Relaxed structures from a DFT study of CHCHCCCH adsorbed on Co/Si-terminated CoSi(100) precovered with 16.2 Si per nm²

They can include metastable forms and reference structures, such as a clean host or a free molecule. Learned potentials proposed many of the starting structures, and made any amorphous part.

A slab (C5Co48H3Si67), relaxed in rev-vdW-DF2 with the first 48 atoms held:
123
Lattice="12.4992 0 0 -3.1248 9.3744 0 0 0 27.5" pbc="T T F"
Co 0 2.219 6
Co 6.25 2.219 6
Co 3.125 5.344 6
Co 9.374 5.344 6
Co 0 8.469 6
Co 6.25 8.469 6
Si 0.983 0 6.055
Si 7.232 0 6.055
Si 4.107 3.125 6.055
Si 10.357 3.125 6.055
Si 0.983 6.25 6.055
Si 7.232 6.25 6.055
Si 4.687 0.58 6.874
Si 10.937 0.58 6.874
Co 2.468 1.562 6.929
Co 8.718 1.562 6.929
Si 1.562 3.704 6.874
Si 7.812 3.704 6.874
Co -0.657 4.687 6.929
Co 5.593 4.687 6.929
Si -1.562 6.829 6.874
Si 4.687 6.829 6.874
Co 2.468 7.812 6.929
Co 8.718 7.812 6.929
Co 4.687 2.468 8.21
Co 10.937 2.468 8.21
Co 1.562 5.593 8.21
Co 7.812 5.593 8.21
Co -1.562 8.718 8.21
Co 4.687 8.718 8.21
Si 0.58 1.562 8.264
Si 6.829 1.562 8.264
Si 3.704 4.687 8.264
Si 9.954 4.687 8.264
Si 0.58 7.812 8.264
Si 6.829 7.812 8.264
Co 5.344 0 9.138
Co 11.594 0 9.138
Si 3.125 0.983 9.084
Si 9.374 0.983 9.084
Co 2.219 3.125 9.138
Co 8.469 3.125 9.138
Si 0 4.107 9.084
Si 6.25 4.107 9.084
Co -0.906 6.25 9.138
Co 5.344 6.25 9.138
Si 3.125 7.232 9.084
Si 9.374 7.232 9.084
Co 0.026 2.223 10.428
Co 6.234 2.203 10.435
Co 3.126 5.326 10.421
Co 9.371 5.341 10.435
Co -0.005 8.462 10.434
Co 6.241 8.462 10.431
Si 0.986 0.006 10.488
Si 7.231 0.005 10.495
Si 4.112 3.113 10.488
Si 10.362 3.136 10.459
Si 0.977 6.235 10.478
Si 7.235 6.251 10.51
Si 4.702 0.559 11.306
Si 10.926 0.568 11.275
Co 8.719 1.569 11.334
Si 1.58 3.69 11.318
Si 7.809 3.719 11.287
Co -0.639 4.686 11.341
Co 5.624 4.662 11.304
Si -1.572 6.845 11.29
Si 4.694 6.846 11.272
Co 2.467 7.787 11.304
Co 2.506 1.566 11.369
Co 8.716 7.827 11.367
Co 10.988 2.417 12.57
Si 0.633 1.563 12.726
Co 4.707 2.424 12.731
Si 3.759 4.647 12.696
Si 9.969 4.644 12.726
Co 1.581 5.532 12.67
Co 7.844 5.622 12.719
Co -1.57 8.74 12.706
Co 4.696 8.77 12.717
Si 6.835 1.556 12.756
Si 0.582 7.754 12.757
Si 6.824 7.861 12.771
Co 5.34 6.189 13.428
Si 3.151 7.098 13.373
Si 3.182 0.858 13.504
Si 9.359 0.966 13.523
Co 8.445 3.102 13.499
Si -0.034 4.03 13.531
Si 6.28 4.012 13.481
Co -0.919 6.169 13.473
Si 9.421 7.21 13.518
Co 11.518 0.025 13.606
Co 2.197 9.22 13.561
Co 2.26 3.125 13.698
Si 11.384 2.114 14.857
Si 2.17 5.224 15.044
Si 6.997 6.208 15.046
Si 4.581 2.772 15.052
Si 4.102 8.859 15.057
Si -1.617 9.14 15.083
Si 8.739 4.559 15.186
Si 1.149 2.026 15.442
Si 0.277 6.508 15.413
Si 4.234 6.435 15.496
Si 0.841 8.835 15.481
Si -2.045 6.156 15.583
Si 7.871 8.38 15.644
Si 9.227 2.332 15.745
Si 5.594 0.968 16.198
Si 5.584 4.612 16.235
Si 2.699 3.406 16.44
Si 9.051 0.114 16.471
Si -2.64 8.026 16.95
C 6.341 1.556 17.887
C 5.947 4.086 17.984
C 5.097 9.176 18.147
C 7.229 0.646 18.267
C 6.264 2.874 18.509
H 6.01 4.931 18.683
H 5.247 8.27 18.741
H 6.556 2.858 19.567

A slab (C5Co48H3Si67), relaxed in rev-vdW-DF2 with the first 48 atoms held:
123
Lattice="12.4992 0 0 -3.1248 9.3744 0 0 0 27.5" pbc="T T F"
Co 0 2.219 6
Co 6.25 2.219 6
Co 3.125 5.344 6
Co 9.374 5.344 6
Co 0 8.469 6
Co 6.25 8.469 6
Si 0.983 0 6.055
Si 7.232 0 6.055
Si 4.107 3.125 6.055
Si 10.357 3.125 6.055
Si 0.983 6.25 6.055
Si 7.232 6.25 6.055
Si 4.687 0.58 6.874
Si 10.937 0.58 6.874
Co 2.468 1.562 6.929
Co 8.718 1.562 6.929
Si 1.562 3.704 6.874
Si 7.812 3.704 6.874
Co -0.657 4.687 6.929
Co 5.593 4.687 6.929
Si -1.562 6.829 6.874
Si 4.687 6.829 6.874
Co 2.468 7.812 6.929
Co 8.718 7.812 6.929
Co 4.687 2.468 8.21
Co 10.937 2.468 8.21
Co 1.562 5.593 8.21
Co 7.812 5.593 8.21
Co -1.562 8.718 8.21
Co 4.687 8.718 8.21
Si 0.58 1.562 8.264
Si 6.829 1.562 8.264
Si 3.704 4.687 8.264
Si 9.954 4.687 8.264
Si 0.58 7.812 8.264
Si 6.829 7.812 8.264
Co 5.344 0 9.138
Co 11.594 0 9.138
Si 3.125 0.983 9.084
Si 9.374 0.983 9.084
Co 2.219 3.125 9.138
Co 8.469 3.125 9.138
Si 0 4.107 9.084
Si 6.25 4.107 9.084
Co -0.906 6.25 9.138
Co 5.344 6.25 9.138
Si 3.125 7.232 9.084
Si 9.374 7.232 9.084
Co 0.016 2.224 10.443
Co 6.239 2.207 10.425
Co 3.123 5.322 10.427
Co 9.387 5.347 10.435
Co -0.005 8.452 10.443
Co 6.258 8.465 10.421
Si 0.988 0 10.498
Si 7.236 0.007 10.452
Si 4.107 3.116 10.474
Si 10.368 3.144 10.48
Si 0.977 6.232 10.484
Si 7.251 6.269 10.476
Si 4.695 0.557 11.288
Si 10.935 0.589 11.284
Co 8.719 1.574 11.319
Si 1.568 3.688 11.325
Si 7.82 3.721 11.267
Co 5.618 4.681 11.319
Si -1.574 6.845 11.317
Si 4.713 6.81 11.271
Co 2.471 7.8 11.332
Co 2.48 1.553 11.359
Co -0.647 4.697 11.374
Co 8.74 7.85 11.369
Co 10.967 2.431 12.626
Co 7.832 5.609 12.631
Co 4.717 8.692 12.592
Si 6.835 1.535 12.689
Co 4.712 2.425 12.662
Si 3.757 4.664 12.677
Co 1.588 5.545 12.687
Si 0.589 7.742 12.739
Si 6.839 7.843 12.715
Si 0.611 1.548 12.777
Si 9.957 4.65 12.787
Co -1.527 8.727 12.762
Si 6.276 3.996 13.444
Si 3.144 7.099 13.394
Si 3.205 0.903 13.461
Si 9.312 0.949 13.473
Co 8.407 3.079 13.527
Si 9.39 7.216 13.542
Si -0.036 4.088 13.563
Co -0.982 6.203 13.564
Co 5.375 6.172 13.57
Co 2.27 9.272 13.621
Co 11.432 0.053 13.657
Co 2.297 3.126 13.661
Si 11.6 2.227 14.93
Si 7.347 6.112 14.916
Si 4.43 8.714 14.851
Si 4.586 2.835 14.997
Si 2.217 5.007 15.062
Si -1.239 9.008 15.127
Si 1.351 1.879 15.412
Si 8.862 4.356 15.374
Si 1.061 8.469 15.409
Si 0.365 6.223 15.486
Si 4.026 6.488 15.587
Si 8.031 8.199 15.644
Si 5.948 1.043 15.689
Si 8.079 2.195 15.739
Si -1.849 5.833 15.782
Si 9.978 0.803 15.894
Si 5.613 4.843 15.931
Si 2.812 3.262 16.531
Si -2.486 7.881 16.763
C 1.967 9.251 16.961
H 2.722 8.555 17.369
C 4.024 0.117 17.869
C 2.966 0.039 18.484
C -2.402 8.455 18.537
H 9.203 8.271 19.144
C -1.386 9.146 19.122
H 1.62 0.117 20.157

A slab (C5Co48H3Si67), relaxed in rev-vdW-DF2 with the first 48 atoms held:
123
Lattice="12.4992 0 0 -3.1248 9.3744 0 0 0 27.5" pbc="T T F"
Co 0 2.219 6
Co 6.25 2.219 6
Co 3.125 5.344 6
Co 9.374 5.344 6
Co 0 8.469 6
Co 6.25 8.469 6
Si 0.983 0 6.055
Si 7.232 0 6.055
Si 4.107 3.125 6.055
Si 10.357 3.125 6.055
Si 0.983 6.25 6.055
Si 7.232 6.25 6.055
Si 4.687 0.58 6.874
Si 10.937 0.58 6.874
Co 2.468 1.562 6.929
Co 8.718 1.562 6.929
Si 1.562 3.704 6.874
Si 7.812 3.704 6.874
Co -0.657 4.687 6.929
Co 5.593 4.687 6.929
Si -1.562 6.829 6.874
Si 4.687 6.829 6.874
Co 2.468 7.812 6.929
Co 8.718 7.812 6.929
Co 4.687 2.468 8.21
Co 10.937 2.468 8.21
Co 1.562 5.593 8.21
Co 7.812 5.593 8.21
Co -1.562 8.718 8.21
Co 4.687 8.718 8.21
Si 0.58 1.562 8.264
Si 6.829 1.562 8.264
Si 3.704 4.687 8.264
Si 9.954 4.687 8.264
Si 0.58 7.812 8.264
Si 6.829 7.812 8.264
Co 5.344 0 9.138
Co 11.594 0 9.138
Si 3.125 0.983 9.084
Si 9.374 0.983 9.084
Co 2.219 3.125 9.138
Co 8.469 3.125 9.138
Si 0 4.107 9.084
Si 6.25 4.107 9.084
Co -0.906 6.25 9.138
Co 5.344 6.25 9.138
Si 3.125 7.232 9.084
Si 9.374 7.232 9.084
Co 0.015 2.214 10.409
Co 6.238 2.207 10.439
Co 3.136 5.34 10.425
Co 9.37 5.341 10.425
Co 6.234 8.446 10.448
Co 0.002 8.476 10.432
Si 0.987 0.001 10.477
Si 4.11 3.123 10.494
Si 10.36 3.13 10.459
Si 0.981 6.25 10.472
Si 7.232 6.25 10.508
Si 4.11 9.368 10.502
Si 4.703 0.564 11.31
Si 10.923 0.568 11.273
Co 8.721 1.557 11.334
Si 1.558 3.704 11.287
Si 7.818 3.712 11.285
Co -0.654 4.682 11.316
Si -1.571 6.836 11.282
Si 4.712 6.82 11.332
Co 2.493 7.798 11.302
Co 2.506 1.568 11.354
Co 5.608 4.656 11.353
Co 8.717 7.832 11.36
Co 10.992 2.42 12.565
Co 1.562 5.583 12.607
Si 0.614 1.545 12.675
Co 4.7 2.414 12.738
Si 9.988 4.645 12.73
Si 3.729 4.657 12.747
Co 7.865 5.618 12.675
Si 0.593 7.777 12.747
Co -1.554 8.714 12.678
Si 6.856 1.544 12.754
Si 6.83 7.844 12.781
Co 4.7 8.734 12.766
Si 3.104 7.114 13.404
Si 3.132 0.92 13.512
Si 9.392 0.962 13.524
Co 2.18 3.144 13.535
Co 8.479 3.104 13.506
Si -0.014 4.034 13.511
Si 6.325 3.975 13.486
Co -0.912 6.168 13.461
Si 9.443 7.2 13.509
Co 2.168 9.275 13.549
Co 11.545 0.025 13.59
Co 5.38 6.117 13.591
Si 11.558 2.071 14.884
Si 7.291 6.321 14.972
Si 4.815 2.605 15.059
Si 4.239 8.782 15.085
Si -1.426 8.99 15.066
Si 8.856 4.53 15.222
Si 2.253 4.682 15.342
Si 1.436 1.937 15.401
Si 0.421 6.159 15.351
Si 0.897 8.513 15.408
Si 3.956 6.408 15.541
Si -1.924 6.14 15.631
Si 9.331 2.299 15.718
Si 8.001 8.474 15.693
Si 5.661 4.829 15.854
Si 5.61 0.664 16.125
Si 9.125 0.134 16.563
Si 3.138 2.918 16.694
Si -2.506 8.044 16.978
C 5.951 1.153 17.959
C 5.063 9.213 18.172
C 7.076 0.537 18.29
C 3.988 2.747 18.357
C 5.141 2.096 18.706
H 5.206 8.265 18.704
H 3.55 3.359 19.155
H 5.495 2.249 19.734

A slab (C5Co48H3Si67), relaxed in rev-vdW-DF2 with the first 48 atoms held:
123
Lattice="12.4992 0 0 -3.1248 9.3744 0 0 0 27.5" pbc="T T F"
Co 0 2.219 6
Co 6.25 2.219 6
Co 3.125 5.344 6
Co 9.374 5.344 6
Co 0 8.469 6
Co 6.25 8.469 6
Si 0.983 0 6.055
Si 7.232 0 6.055
Si 4.107 3.125 6.055
Si 10.357 3.125 6.055
Si 0.983 6.25 6.055
Si 7.232 6.25 6.055
Si 4.687 0.58 6.874
Si 10.937 0.58 6.874
Co 2.468 1.562 6.929
Co 8.718 1.562 6.929
Si 1.562 3.704 6.874
Si 7.812 3.704 6.874
Co -0.657 4.687 6.929
Co 5.593 4.687 6.929
Si -1.562 6.829 6.874
Si 4.687 6.829 6.874
Co 2.468 7.812 6.929
Co 8.718 7.812 6.929
Co 4.687 2.468 8.21
Co 10.937 2.468 8.21
Co 1.562 5.593 8.21
Co 7.812 5.593 8.21
Co -1.562 8.718 8.21
Co 4.687 8.718 8.21
Si 0.58 1.562 8.264
Si 6.829 1.562 8.264
Si 3.704 4.687 8.264
Si 9.954 4.687 8.264
Si 0.58 7.812 8.264
Si 6.829 7.812 8.264
Co 5.344 0 9.138
Co 11.594 0 9.138
Si 3.125 0.983 9.084
Si 9.374 0.983 9.084
Co 2.219 3.125 9.138
Co 8.469 3.125 9.138
Si 0 4.107 9.084
Si 6.25 4.107 9.084
Co -0.906 6.25 9.138
Co 5.344 6.25 9.138
Si 3.125 7.232 9.084
Si 9.374 7.232 9.084
Co 0.015 2.211 10.435
Co 6.237 2.208 10.424
Co 3.128 5.33 10.424
Co 9.378 5.343 10.431
Co -0.003 8.467 10.44
Co 6.259 8.461 10.424
Si 0.99 -0.001 10.501
Si 7.236 0.007 10.456
Si 4.106 3.118 10.492
Si 10.364 3.127 10.475
Si 0.98 6.24 10.478
Si 7.244 6.261 10.492
Si 4.694 0.576 11.299
Si 10.935 0.578 11.285
Co 8.712 1.563 11.325
Si 1.568 3.685 11.314
Si 7.807 3.718 11.271
Co -0.648 4.674 11.339
Co 5.605 4.681 11.337
Si -1.571 6.845 11.293
Si 4.714 6.808 11.28
Co 2.473 7.822 11.319
Co 2.487 1.559 11.38
Co 8.739 7.837 11.373
Co 10.98 2.416 12.621
Co 1.567 5.561 12.635
Co 4.718 8.684 12.601
Si 6.823 1.539 12.716
Co 4.7 2.432 12.691
Si 3.737 4.677 12.719
Co 7.843 5.606 12.659
Si 0.599 7.766 12.731
Si 6.845 7.834 12.738
Si 0.618 1.534 12.762
Si 9.968 4.633 12.754
Co -1.516 8.726 12.755
Si 3.108 7.108 13.377
Si 3.191 0.897 13.527
Si 9.323 0.95 13.476
Co 8.413 3.083 13.496
Si 6.265 3.994 13.47
Si 0.001 4.061 13.536
Co -0.936 6.178 13.46
Si 9.43 7.204 13.528
Co 2.306 3.114 13.634
Co 5.373 6.18 13.595
Co 2.264 9.281 13.616
Co 11.46 0.036 13.658
Si 11.66 2.194 14.935
Si 4.461 8.602 14.866
Si 7.331 6.166 14.97
Si 4.401 2.854 15.206
Si -1.291 8.974 15.194
Si 8.886 4.398 15.297
Si 0.424 6.198 15.309
Si 1.438 1.897 15.449
Si 2.176 4.701 15.358
Si 3.898 6.374 15.545
Si 1.049 8.494 15.455
Si 5.963 1.058 15.603
Si -1.89 6.036 15.633
Si 8.146 2.173 15.687
Si 8.269 8.178 15.709
Si 10.036 0.714 15.851
Si 5.59 4.863 15.877
Si 2.683 3.12 16.969
C 2.07 9.26 16.955
Si -2.322 7.899 17.081
H 2.795 8.5 17.292
C 4.491 0.518 18.003
C 3.885 1.177 18.84
C 2.557 3.155 18.82
H 2.006 3.947 19.335
C 3.16 2.161 19.532
H 3.097 2.122 20.625

A slab (C5Co48H3Si67), relaxed in rev-vdW-DF2 with the first 48 atoms held:
123
Lattice="12.4992 0 0 -3.1248 9.3744 0 0 0 27.5" pbc="T T F"
Co 0 2.219 6
Co 6.25 2.219 6
Co 3.125 5.344 6
Co 9.374 5.344 6
Co 0 8.469 6
Co 6.25 8.469 6
Si 0.983 0 6.055
Si 7.232 0 6.055
Si 4.107 3.125 6.055
Si 10.357 3.125 6.055
Si 0.983 6.25 6.055
Si 7.232 6.25 6.055
Si 4.687 0.58 6.874
Si 10.937 0.58 6.874
Co 2.468 1.562 6.929
Co 8.718 1.562 6.929
Si 1.562 3.704 6.874
Si 7.812 3.704 6.874
Co -0.657 4.687 6.929
Co 5.593 4.687 6.929
Si -1.562 6.829 6.874
Si 4.687 6.829 6.874
Co 2.468 7.812 6.929
Co 8.718 7.812 6.929
Co 4.687 2.468 8.21
Co 10.937 2.468 8.21
Co 1.562 5.593 8.21
Co 7.812 5.593 8.21
Co -1.562 8.718 8.21
Co 4.687 8.718 8.21
Si 0.58 1.562 8.264
Si 6.829 1.562 8.264
Si 3.704 4.687 8.264
Si 9.954 4.687 8.264
Si 0.58 7.812 8.264
Si 6.829 7.812 8.264
Co 5.344 0 9.138
Co 11.594 0 9.138
Si 3.125 0.983 9.084
Si 9.374 0.983 9.084
Co 2.219 3.125 9.138
Co 8.469 3.125 9.138
Si 0 4.107 9.084
Si 6.25 4.107 9.084
Co -0.906 6.25 9.138
Co 5.344 6.25 9.138
Si 3.125 7.232 9.084
Si 9.374 7.232 9.084
Co 0.004 2.226 10.446
Co 6.247 2.203 10.429
Co 3.121 5.33 10.409
Co -0.005 8.447 10.444
Co 6.254 8.48 10.415
Si 7.234 0.016 10.48
Si 4.116 3.116 10.466
Si 10.359 3.135 10.49
Co 9.379 5.334 10.454
Si 0.974 6.24 10.481
Si 7.244 6.251 10.501
Si -2.138 9.372 10.486
Si 4.692 6.852 11.236
Si 4.691 0.558 11.293
Si 10.936 0.594 11.29
Co 2.492 1.559 11.337
Si 1.572 3.69 11.307
Si 7.808 3.719 11.293
Co 5.638 4.671 11.283
Si -1.562 6.832 11.316
Co 2.452 7.807 11.337
Co 8.724 7.821 11.345
Co 8.727 1.577 11.367
Co -0.646 4.699 11.388
Si 3.76 4.668 12.632
Co 1.584 5.527 12.642
Co 4.683 8.72 12.639
Si 6.819 1.53 12.732
Si 0.643 1.576 12.713
Co 4.7 2.427 12.656
Co 10.95 2.436 12.69
Si 9.99 4.617 12.748
Si 6.83 7.906 12.729
Co -1.522 8.717 12.71
Co 7.884 5.612 12.753
Si 0.587 7.726 12.786
Co 5.339 6.223 13.371
Si 3.143 7.069 13.381
Co 11.591 0.025 13.549
Si 3.173 0.895 13.472
Si 6.222 4.053 13.479
Si 9.408 7.246 13.483
Si 9.321 0.944 13.596
Co 8.36 3.081 13.551
Si -0.022 4.058 13.603
Co 2.217 9.26 13.621
Co 2.304 3.175 13.686
Co -0.952 6.179 13.69
Si 11.448 2.007 14.9
Si 4.508 2.866 14.954
Si 8.702 4.763 15.011
Si 2.299 5.184 15.013
Si 6.935 6.337 14.95
Si 4.087 8.678 14.997
Si -1.522 9.134 15.098
Si 1.231 2.04 15.408
Si 4.329 6.335 15.49
Si 0.877 8.693 15.483
Si 0.399 6.324 15.597
Si 7.968 8.374 15.581
Si 7.666 2.616 15.745
Si 10.396 6.204 15.85
Si 9.139 0.226 15.902
Si 5.682 0.989 15.857
Si 6.055 4.431 16.253
C 10.421 2.459 16.466
Si 2.765 3.391 16.508
C 9.085 1.866 16.824
Si -2.683 8.218 17.006
C 11.11 3.372 17.116
C -0.697 5.735 17.078
C -0.581 4.328 17.538
H 8.856 1.88 17.9
H -0.654 6.448 17.917
H 0.181 4.094 18.294

A slab (Co48Si67), relaxed in rev-vdW-DF2 with the first 48 atoms held:
115
Lattice="12.4992 0 0 -3.1248 9.3744 0 0 0 27.5" pbc="T T F"
Co 0 2.219 6
Co 6.25 2.219 6
Co 3.125 5.344 6
Co 9.374 5.344 6
Co 0 8.469 6
Co 6.25 8.469 6
Si 0.983 0 6.055
Si 7.232 0 6.055
Si 4.107 3.125 6.055
Si 10.357 3.125 6.055
Si 0.983 6.25 6.055
Si 7.232 6.25 6.055
Si 4.687 0.58 6.874
Si 10.937 0.58 6.874
Co 2.468 1.562 6.929
Co 8.718 1.562 6.929
Si 1.562 3.704 6.874
Si 7.812 3.704 6.874
Co -0.657 4.687 6.929
Co 5.593 4.687 6.929
Si -1.562 6.829 6.874
Si 4.687 6.829 6.874
Co 2.468 7.812 6.929
Co 8.718 7.812 6.929
Co 4.687 2.468 8.21
Co 10.937 2.468 8.21
Co 1.562 5.593 8.21
Co 7.812 5.593 8.21
Co -1.562 8.718 8.21
Co 4.687 8.718 8.21
Si 0.58 1.562 8.264
Si 6.829 1.562 8.264
Si 3.704 4.687 8.264
Si 9.954 4.687 8.264
Si 0.58 7.812 8.264
Si 6.829 7.812 8.264
Co 5.344 0 9.138
Co 11.594 0 9.138
Si 3.125 0.983 9.084
Si 9.374 0.983 9.084
Co 2.219 3.125 9.138
Co 8.469 3.125 9.138
Si 0 4.107 9.084
Si 6.25 4.107 9.084
Co -0.906 6.25 9.138
Co 5.344 6.25 9.138
Si 3.125 7.232 9.084
Si 9.374 7.232 9.084
Co 0.018 2.224 10.421
Co 6.242 2.202 10.432
Co 3.13 5.337 10.429
Co 9.375 5.343 10.427
Co 0.004 8.461 10.44
Co 6.243 8.45 10.432
Si 0.987 0.003 10.479
Si 4.113 3.117 10.484
Si 10.36 3.139 10.457
Si 0.98 6.242 10.487
Si 7.237 6.253 10.495
Si 4.111 9.37 10.49
Si 4.703 0.56 11.31
Si 10.927 0.57 11.268
Co 8.72 1.564 11.326
Si 1.572 3.695 11.31
Si 7.814 3.716 11.276
Co -0.644 4.687 11.335
Co 5.616 4.667 11.331
Si -1.57 6.84 11.286
Si 4.712 6.819 11.307
Co 8.72 7.829 11.349
Co 2.495 1.566 11.351
Co 2.475 7.8 11.351
Co 10.967 2.426 12.566
Si 6.838 1.541 12.748
Si 0.621 1.568 12.707
Co 4.698 2.417 12.701
Si 3.752 4.644 12.7
Si 9.96 4.647 12.733
Co 1.582 5.532 12.673
Co 7.843 5.626 12.666
Co -1.56 8.732 12.68
Co 4.713 8.722 12.7
Si 0.585 7.752 12.781
Si 6.834 7.847 12.772
Si 3.139 7.104 13.416
Si 3.161 0.879 13.48
Si 9.358 0.941 13.511
Co 8.448 3.097 13.485
Si -0.048 4.032 13.525
Si 6.297 3.978 13.472
Co -0.942 6.167 13.47
Si 9.418 7.221 13.508
Co 11.535 0.042 13.562
Co 5.347 6.142 13.575
Co 2.217 9.26 13.607
Co 2.242 3.119 13.666
Si 11.391 2.098 14.86
Si 2.116 5.171 15.045
Si 7.278 6.294 14.955
Si 4.257 8.876 15.028
Si 4.589 2.74 15.057
Si -1.591 9.114 15.053
Si 8.794 4.441 15.269
Si 1.171 1.996 15.415
Si 0.814 8.746 15.447
Si 0.245 6.435 15.46
Si 10.454 6.118 15.591
Si 4.008 6.547 15.6
Si 7.788 8.527 15.629
Si 9.205 2.203 15.743
Si 5.588 4.857 15.824
Si 5.619 0.827 16.042
Si 2.722 3.372 16.426
Si 8.943 0.053 16.773
Si 9.811 8.026 16.869
